Relaxed point defects in Zr3N4 (I4132)

Each is one defect in a periodic cell, named by the atoms that it adds and removes. Nearby atoms may have rearranged, and its site needn't be the most stable one. Unless it was free, the lattice is the bulk crystal's, which may come from another functional.

One interstitial He atom (HeN16Zr12), relaxed in r2SCAN with the lattice free:
29
Lattice="4.5676 4.5746 -4.5746 4.5746 4.5676 4.5746 4.5746 -4.5746 -4.5676" pbc="T T T"
N 10.23 1.146 -7.988
N 8.107 1.146 -5.865
Zr 7.86 -1.047 -5.698
Zr 10.232 1.237 -5.608
Zr 7.94 3.34 -5.618
N 5.66 -1.308 -5.53
Zr 5.657 3.335 -3.517
Zr 5.759 -1.043 -3.415
He 10.232 3.43 -3.415
N 7.772 3.6 -3.418
Zr 12.425 5.623 -3.415
N 5.499 1.146 -3.257
N 3.542 3.434 -3.252
Zr 8.029 5.722 -3.325
N 5.494 -1.142 -1.3
Zr 10.142 1.138 -1.212
Zr 8.039 3.43 -1.222
N 1.248 -0.979 -1.131
N 3.373 1.146 -1.131
Zr 5.754 1.058 -1.132
N 5.659 3.431 -1.131
N 7.782 5.555 -1.131
N 7.948 1.305 -0.965
N 5.662 1.315 0.989
N 3.373 3.271 0.994
Zr 7.949 5.802 1.062
N 7.948 3.428 1.158
N 5.828 5.545 1.155
Zr 5.563 3.43 1.254
